Relaxed structures: P-3m1 Rb2PtC2(10-10) on Fm-3m LiBr(100)

1 cell of Rb2PtC2(10-10) on 2 of LiBr(100), with [1-210] along [001]; the film is strained by +4.8% and +1.7% in the plane and −1.4% along its normal. The learned potential PET-MAD placed the film on the substrate, for up to three pairs of terminations. DFT then relaxed up to 6 Å on each side of the interface, with the rest of the substrate held and the rest of the film rigid, and the same atoms of each slab alone.

The interface (14 Br, 10 C, 14 Li, 5 Pt and 10 Rb atoms), relaxed in r2SCAN+rVV10:
53
Lattice="3.8478 3.8478 0 -3.8478 3.8478 0 0 0 53.76" pbc="T T F"
Br -1.922 5.768 6.716
Br 1.925 5.768 6.716
Li 0.002 0.001 6.95
Li 0.002 3.849 6.95
Li -1.912 1.931 9.429
Li -1.912 5.779 9.429
Br 0.002 3.845 9.513
Br 0.002 7.692 9.513
Li 0 0 12.196
Br -1.924 1.924 12.196
Br 1.924 1.924 12.196
Li 0 3.848 12.196
Br 0 0 14.917
Li -1.924 1.924 14.917
Li 1.924 1.924 14.917
Br 0 3.848 14.917
Li 0 0 17.638
Br -1.924 1.924 17.638
Br 1.924 1.924 17.638
Li 0 3.848 17.638
Li 1.916 5.772 20.282
Br 0.008 7.686 20.341
Br 0.004 3.838 20.387
Li -1.906 5.763 20.575
Li -0.114 0.211 22.75
Br -1.918 5.755 23.292
Br 1.988 5.699 23.686
Li 0.164 3.623 24.657
Rb 0.092 7.537 25.798
C 1.634 2.151 27.104
C 0.728 3.057 27.076
Pt -0.738 4.523 27.095
Rb 2.2 5.433 28.582
Rb -1.833 5.617 30.149
C 3.509 4.139 31.615
C 2.552 4.997 31.621
Pt 1.103 6.494 31.616
Rb 0.245 3.502 33.125
Rb 0.048 7.558 34.677
C 1.585 2.215 36.186
C 0.628 3.073 36.192
Pt -0.821 4.57 36.187
Rb 2.168 5.426 37.697
Rb -1.876 5.634 39.248
C 3.509 4.139 40.757
C 2.552 4.997 40.763
Pt 1.103 6.494 40.758
Rb 0.168 3.552 42.242
Rb 0.015 7.55 43.751
C 1.384 2.328 45.278
C 0.48 3.233 45.27
Pt -0.998 4.708 45.286
Rb 2.166 5.396 46.637

The strained slab of P-3m1 Rb2PtC2(10-10) alone (10 C, 5 Pt and 10 Rb atoms), relaxed in r2SCAN+rVV10:
25
Lattice="3.8478 3.8478 0 -3.8478 3.8478 0 0 0 34.56" pbc="T T F"
Rb 0.1 7.516 6.831
C 1.758 2.011 8.168
C 0.85 2.919 8.156
Pt -0.619 4.389 8.165
Rb 2.222 5.396 9.709
Rb -1.802 5.571 11.213
C 3.511 4.124 12.713
C 2.554 4.982 12.72
Pt 1.104 6.479 12.714
Rb 0.246 3.487 14.224
Rb 0.049 7.543 15.776
C 1.587 2.2 17.285
C 0.63 3.058 17.291
Pt -0.82 4.556 17.285
Rb 2.17 5.411 18.795
Rb -1.875 5.62 20.347
C 3.511 4.124 21.856
C 2.554 4.982 21.862
Pt 1.104 6.479 21.856
Rb 0.169 3.537 23.341
Rb 0.017 7.535 24.849
C 1.385 2.313 26.376
C 0.481 3.218 26.369
Pt -0.997 4.693 26.384
Rb 2.167 5.381 27.736
